Relaxed structures: amorphous Hf85Ta9Si6 oxide

A learned potential made each cell by melting and quenching, and DFT then relaxed it at 0 K.

A cell of the glass, with its volume free (Hf28O65Si2Ta2), relaxed in r2SCAN+rVV10:
97
Lattice="10.7101 0 0 0 10.7101 0 0 0 10.7101" pbc="T T T"
Hf 0.117 6.56 0.167
O 8.718 6.901 0.547
O 5.714 2.801 0.669
O 3.678 4.492 0.692
Si 8.29 5.314 0.746
O 6.78 8.66 0.705
O 9.824 4.766 0.931
Hf 8.772 9.055 1.164
O 2.665 8.329 1.42
O 3.488 1.793 1.475
O 1.04 2.864 1.493
Hf 3.497 6.379 1.499
O 1.348 10.674 1.522
O 9.188 0.34 1.624
O 1.472 5.849 1.603
O 10.535 8.257 1.635
O 5.46 0.27 1.696
O 7.353 4.889 1.975
Hf 5.892 9.212 2.403
O 4.926 7.515 2.527
Hf 0.308 4.531 2.693
Hf 1.965 1.553 2.834
Hf 5.225 1.986 2.787
Hf 1.318 8.976 2.854
O 7.306 1.947 3.08
O 7.739 9.375 3.095
Ta 9.134 1.335 3.169
O 3.827 5.521 3.275
O 9.44 3.252 3.377
O 10.171 6.023 3.618
O 2.73 10.333 3.593
O 0.249 0.835 3.831
O 5.482 3.709 3.818
Hf 7.465 4.087 3.829
O 1.656 3.589 3.878
O 2.291 7.539 3.881
O 3.567 1.989 4.098
O 7.68 5.856 4.523
Hf 4.291 7.292 4.452
O 5.396 9.158 4.46
Hf 3.506 4.069 4.592
O 0.023 8.683 4.613
O 5.634 0.894 4.781
O 8.805 0.457 4.881
Hf 9.245 6.841 5.152
Hf 7.132 10.111 5.187
Hf 3.738 10.593 5.305
O 3.04 5.83 5.617
Hf 1.658 7.493 5.836
O 7.778 8.291 5.774
Hf 10.682 10.528 5.815
O 5.391 6.442 5.882
O 3.415 8.651 5.86
O 1.89 0.461 6
O 7.335 3.329 6.102
O 0.148 6.161 6.2
O 4.488 3.868 6.392
Hf 5.681 2.191 6.707
O 0.899 8.954 6.911
O 6.816 0.315 6.958
O 4.013 1.07 7.048
O 8.338 5.919 7.025
O 10.681 1.503 7.138
Hf 6.776 7.14 7.172
O 1.816 3.531 7.335
O 9.372 9.901 7.322
Ta 4.073 5.7 7.412
O 2.303 6.538 7.74
Hf 2.073 1.536 7.801
Hf 7.734 4.163 7.938
Hf 0.761 5.158 7.918
O 9.784 3.88 8.061
O 4.793 7.466 8.131
O 6.086 5.408 8.196
Si 10.121 2.308 8.441
O 6.084 2.857 8.561
O 7.121 8.542 8.574
Hf 10.681 8.844 8.639
Hf 7.934 10.58 8.633
O 8.672 1.76 8.873
O 3.82 4.588 8.909
O 10.304 6.817 8.87
O 1.359 10.486 8.953
O 0.687 2.305 9.431
O 3.249 1.884 9.571
O 6.314 0.018 9.742
Hf 5.51 8.431 9.794
O 1.185 4.987 9.896
O 9.244 9.591 9.979
O 7.577 4.737 10.092
O 1.226 8.149 10.101
Hf 5.407 4.528 10.173
O 4.095 9.813 10.264
Hf 4.921 1.173 10.536
Hf 2.158 3.335 10.625
O 5.019 6.588 10.698
Hf 2.165 9.79 10.675

A cell of the glass, with its volume free (Hf28O65Si2Ta2), relaxed in r2SCAN+rVV10:
97
Lattice="10.5699 0 0 0 10.5699 0 0 0 10.5699" pbc="T T T"
O 1.689 3.407 0.061
O 5.089 1.054 0.232
O 4.564 6.478 0.617
O 1.789 9.106 0.733
O 4.464 3.675 0.824
O 10.546 7.177 0.799
Hf 8.153 7.408 0.878
O 6.491 8.803 0.938
O 9.667 3.046 0.96
Hf 0.359 4.998 0.986
O 7.611 0.986 1.257
Ta 0.733 1.881 1.288
Hf 6.146 2.589 1.291
O 2.619 1.321 1.391
O 2.066 5.682 1.74
O 9.14 8.981 1.835
O 4.185 9.639 1.807
O 9.196 5.45 1.998
Hf 3.851 5.349 2.155
Hf 0.532 8.775 2.301
O 10.531 0.539 2.438
O 0.9 3.454 2.466
O 6.916 6.725 2.507
Hf 5.492 8.324 2.681
Hf 8.446 0.07 2.898
O 5.449 1.558 2.889
O 6.492 3.871 2.915
Hf 3.732 0.516 3.305
Hf 8.007 5.262 3.497
O 4.131 6.933 3.452
O 0.788 7.398 3.604
O 7.097 9.274 3.631
O 2.041 9.715 3.624
O 3.26 4.263 3.892
O 2.162 1.599 4.093
O 4.591 9.428 4.165
O 7.973 1.393 4.333
Ta 1.335 3.462 4.337
O 9.6 9.691 4.381
Hf 6.275 2.448 4.63
O 0.289 4.948 4.616
O 8.771 6.79 4.592
Hf 0.76 0.157 5.043
O 10.539 2.215 4.995
Hf 3.066 8.372 5.004
O 7.995 3.877 5.07
O 4.6 1.271 5.166
Hf 8.053 8.499 5.263
Hf 0.275 6.92 5.475
O 2.365 6.563 5.647
Hf 3.726 5.138 5.708
O 1.29 8.847 5.84
O 5.364 6.326 5.862
O 2.272 3.593 6.121
O 5.106 3.575 6.155
Hf 8.953 2.455 6.26
O 9.537 8.264 6.529
O 2.101 0.71 6.555
O 7.023 1.911 6.621
Hf 3.598 2.081 6.689
O 4.08 9.052 6.657
O 9.961 0.415 6.819
O 6.862 9.217 6.824
O 7.668 6.533 7.025
O 0.14 5.547 7.139
Si 6.125 6.31 7.281
Si 5.395 9.053 7.551
O 3.258 5.161 7.777
O 10.442 2.674 7.885
O 8.316 3.789 7.888
Hf 6.332 3.196 8.033
Hf 1.006 0.947 8.237
O 5.435 7.494 8.199
Hf 9.246 9.4 8.164
Hf 1.337 4.398 8.293
O 5.756 5.13 8.344
O 4.699 2.153 8.434
O 2.341 2.608 8.388
Hf 8.98 5.809 8.404
O 9.986 7.471 8.806
O 0.53 9.631 8.829
O 8.317 0.74 8.991
O 5.337 9.889 8.958
Hf 3.959 6.346 9.331
O 3.157 8.166 9.316
O 2.676 0.496 9.459
Hf 9.114 2.638 9.636
O 10.196 4.601 9.603
O 1.868 5.95 9.659
Hf 1.097 7.875 9.806
O 8.137 8.87 9.765
O 7.056 2.933 9.995
O 7.9 6.086 10.029
O 0.117 1.278 10.149
Hf 3.406 2.308 10.188
Hf 6.929 10.418 10.249
Hf 3.676 9.766 10.477

A cell of the glass, with its volume free (Hf27O68Si2Ta4), relaxed in r2SCAN+rVV10:
101
Lattice="10.7432 0 0 0 10.7432 0 0 0 10.7432" pbc="T T T"
Hf 10.519 9.254 0.016
O 3.687 0.046 0.136
O 3.85 8.338 0.177
O 8.482 9.34 0.171
O 4.528 3.001 0.437
Hf 6.283 2.042 0.63
Hf 0.374 3.245 0.596
Hf 8.597 5.411 0.577
O 1.968 4.465 0.72
O 4.19 5.58 0.857
O 10.208 6.863 1.017
O 6.454 10.683 0.972
O 10.007 0.142 1.273
Hf 3.172 1.746 1.44
O 5.98 7.871 1.461
Hf 4.774 9.661 1.473
O 9.615 3.982 1.694
O 1.164 1.87 1.826
O 0.714 8.905 1.785
O 7.732 2.022 2.061
Hf 8.169 10.556 2.131
Ta 3.132 5.205 2.324
O 7.553 5.562 2.282
O 1.926 6.65 2.336
Si 0.447 7.335 2.254
O 4.974 1.356 2.384
O 2.866 10.599 2.544
Hf 0.663 0.124 2.788
O 3.08 3.378 2.977
Hf 8.078 3.769 3.15
O 7.955 8.729 3.184
O 4.656 8.74 3.325
Hf 6.378 7.507 3.441
O 4.476 5.792 3.585
O 10.607 7.253 3.733
O 9.597 10.734 3.797
O 6.999 0.188 3.916
O 6.336 3.49 4.083
O 0.947 4.441 4.107
O 9.546 2.679 4.154
O 1.22 9.538 4.223
Hf 5.661 1.578 4.305
O 1.203 1.433 4.431
Hf 3.195 9.573 4.369
Si 10.312 4 4.782
O 9.04 4.985 4.769
O 6.78 6.088 4.826
Hf 2.24 3.133 5.093
O 4.141 0.342 5.198
Hf 8.228 9.615 5.187
O 4.226 2.888 5.331
Hf 5.13 4.878 5.374
O 6.398 8.683 5.352
Hf 0.366 8.133 5.451
Hf 10.278 1.123 5.606
O 2.544 8.039 5.566
O 9.002 7.64 5.724
O 3.021 4.939 5.944
O 8.346 0.79 5.999
O 10.253 9.823 6.073
O 0.032 3.338 6.201
Ta 8.088 6.057 6.337
O 6.1 1.888 6.451
O 4.827 6.722 6.498
O 2.237 1.96 6.829
O 6.617 4.639 6.852
Hf 2.906 6.634 7.02
Hf 4.195 1.38 7.073
O 0.819 6.944 7.123
Hf 5.633 8.5 7.257
O 9.414 5.336 7.532
O 5.397 10.518 7.55
O 10.57 1.328 7.632
O 7.219 7.132 7.622
O 7.752 9.598 7.641
Hf 7.239 0.839 7.695
O 8.16 2.767 8.035
O 3.549 8.43 8.121
Hf 9.993 3.452 8.221
O 4.366 3.032 8.34
O 2.948 0.259 8.367
O 1.398 3.562 8.592
Ta 1.431 1.529 8.689
Hf 6.327 3.705 8.667
O 2.461 5.88 8.909
Hf 0.464 6.474 9.042
O 9.863 7.965 9.153
O 5.115 5.246 9.293
Hf 7.905 8.361 9.269
O 5.86 8.461 9.329
O 6.385 1.646 9.413
Ta 2.842 9.422 9.618
Hf 3.279 4.153 9.764
O 1.075 10.521 9.806
O 10.427 2.168 9.855
O 10.178 4.847 9.923
O 1.442 8.087 9.956
O 2.329 2.215 10.322
O 7.427 6.62 10.263
Hf 5.371 6.885 10.538
O 7.268 3.857 10.587

A cell of the glass, with its volume free (Hf28O65Si2Ta2), relaxed in r2SCAN+rVV10:
97
Lattice="10.5384 0 0 0 10.5384 0 0 0 10.5384" pbc="T T T"
Hf 6.015 7.2 0.282
O 9.697 7.939 0.488
O 1.575 3.395 0.921
Hf 1.248 1.383 1.048
Hf 6.024 1.817 1.082
O 2.789 0.171 1.236
O 4.114 2.641 1.228
O 8.354 4.054 1.222
Hf 1.065 7.333 1.209
Hf 8.994 0.091 1.287
Hf 3.32 4.601 1.275
O 4.6 8.434 1.51
O 6.867 7.443 2.099
O 7.644 1.343 2.313
O 10.176 1.296 2.26
O 2.268 6.071 2.3
O 10.351 6.254 2.488
O 1.013 8.864 2.459
O 5.365 0.75 2.763
O 4.834 5.928 2.783
O 8.416 9.489 2.835
O 5.977 3.405 2.876
Hf 8.785 7.432 2.857
Hf 8.014 3.724 3.097
O 1.794 1.354 3.225
O 3.117 3.938 3.183
Ta 5.078 7.813 3.21
Hf 3.755 1.862 3.252
O 10.117 3.723 3.367
Hf 1.154 4.885 3.608
O 7.937 5.705 3.606
Ta 7.149 0.237 3.997
O 3.352 8.107 4.021
Hf 1.856 9.827 3.989
O 6.085 9.16 4.122
Hf 4.995 4.58 4.312
O 8.449 2.194 4.471
Hf 10.517 2.041 4.563
O 3.589 0.199 4.666
O 0.182 0.065 4.825
O 8.992 7.669 4.871
O 4.157 2.751 5.056
O 1.412 3.358 5.088
O 0.926 6.054 5.204
O 5.675 6.596 5.198
O 6.748 4.232 5.299
O 6.324 1.355 5.387
O 8.241 10.17 5.429
O 3.443 5.232 5.605
Hf 7.794 6.145 5.592
O 1.282 8.673 5.63
Hf 2.61 7.2 5.756
O 9.071 4.772 6.223
Hf 9.821 9.289 6.235
Hf 4.563 0.924 6.305
Hf 7.793 2.747 6.419
Hf 2.813 3.544 6.614
O 9.714 2.047 6.679
O 2.514 1.476 6.834
Si 5.457 7.095 6.83
O 4.144 8.006 6.785
Hf 0.084 5.71 7.068
O 7.022 7.357 7.164
O 9.746 7.508 7.402
O 5.498 10.2 7.443
O 4.738 2.673 7.469
O 1.013 3.995 7.501
O 1.911 6.651 7.623
O 0.497 10.505 7.682
O 4.974 5.894 7.839
O 7.595 1.456 7.962
O 7.202 4.109 7.983
Si 1.877 0.719 8.129
O 8.731 9.642 8.264
Hf 9.55 1.107 8.651
Hf 5.279 4.072 8.739
O 3.142 4.285 8.714
O 2.982 10.275 8.696
Hf 6.775 10.349 8.884
O 9.96 5.484 9.128
Hf 3.237 6.603 9.121
Hf 8.805 7.666 9.244
O 1.51 1.861 9.265
Hf 1.042 3.979 9.514
O 4.735 8.025 9.478
O 9.755 2.943 9.554
Hf 8.235 4.246 9.828
O 7.503 6.179 9.894
O 7.216 8.687 10.068
O 5.36 0.345 10.33
O 7.912 0.91 10.34
O 6.339 3.327 10.258
O 2.301 8.092 10.291
O 10.48 0.256 10.444
O 1.898 5.65 10.415
Hf 3.709 9.618 10.417
O 4.656 5.565 10.49

A cell of the glass, with its volume free (Hf28O68SiTa4), relaxed in r2SCAN+rVV10:
101
Lattice="10.5946 0 0 0 10.5946 0 0 0 10.5946" pbc="T T T"
O 6.845 4.917 0.022
O 8.502 7.123 0.08
O 6.249 8.452 0.136
Hf 0.602 3.739 0.342
O 1.32 7.414 0.524
Hf 4.883 4.83 0.634
O 9.438 4.733 0.774
O 0.759 10.344 0.767
Hf 2.35 9.175 0.943
O 5.879 0.778 1.092
O 9.078 0.541 1.268
O 1.594 2.451 1.437
Hf 10.201 6.639 1.376
Ta 7.458 8.003 1.519
O 9.419 8.593 1.644
O 3.288 0.413 1.677
O 1.141 5.191 1.672
Hf 7.662 4.745 1.928
O 6.078 6.481 1.935
O 4.059 8.565 1.95
O 5.778 3.685 2.133
Hf 7.535 1.379 2.209
Si 2.364 1.509 2.445
O 7.108 9.624 2.417
O 8.631 3.042 2.494
O 3.696 5.337 2.487
O 8.406 6.523 2.652
Hf 10.203 10.138 2.657
O 1.403 9.026 2.831
Hf 5.064 10.294 2.794
Hf 4.607 7.097 3.236
O 0.111 6.783 3.355
O 3.222 2.492 3.48
O 1.289 0.898 3.56
Hf 1.652 5.528 3.598
O 9.083 0.963 3.755
O 6.159 1.159 3.811
Hf 4.669 3.912 3.861
O 0.463 3.853 3.979
O 7.468 4.438 4.033
O 5.502 8.615 4.198
O 3.738 10.516 4.214
O 2.835 7.265 4.313
O 9.304 9.049 4.334
Hf 9.139 3.207 4.483
Hf 2.15 9.559 4.622
O 5.175 5.788 4.766
Hf 9.429 7.14 4.935
O 2.893 4.513 4.977
Hf 1.736 2.712 5.102
O 5.617 3.326 5.468
O 7.413 7.123 5.585
Hf 9.199 0.231 5.68
O 10.476 1.985 5.739
O 0.851 6.187 5.66
O 0.472 9.909 5.747
O 8.022 2.123 5.775
O 9.09 5.026 5.773
Hf 6.856 5.158 5.817
Hf 6.171 1.495 6.145
Hf 6.076 8.646 6.135
O 7.323 10.238 6.111
O 2.384 1.122 6.223
Hf 2.889 6.633 6.357
O 2.501 8.687 6.448
O 4.838 10.38 6.613
O 1.266 3.702 6.897
O 9.69 7.752 6.933
O 4.615 7.547 7.165
O 4.457 2.216 7.397
Hf 10.507 5.248 7.404
Hf 0.749 8.979 7.532
Ta 3.421 0.546 7.73
O 6.464 4.604 7.686
O 9.852 0.334 7.773
O 3.376 5.237 7.831
Hf 0.395 2.063 7.853
O 9.501 3.442 8.027
O 1.48 6.978 7.952
O 6.794 8.298 8.088
O 6.857 1.896 8.153
O 8.777 5.759 8.467
O 1.769 10.474 8.482
Ta 3.728 3.553 8.618
O 2.418 2.2 8.785
Hf 8.557 7.705 8.75
Hf 7.694 3.878 9.021
Hf 5.02 8.228 9.21
O 4.809 10.548 9.182
O 10.194 8.805 9.275
O 0.764 5.035 9.366
Hf 2.361 6.379 9.692
O 3.063 8.477 9.706
O 7.845 10.293 9.673
Ta 6.488 0.951 9.807
O 5.106 3.219 9.849
O 10.544 2.028 9.86
Hf 9.861 0.118 10.041
O 4.471 6.436 10.028
O 2.969 4.414 10.356
O 7.586 2.346 10.592
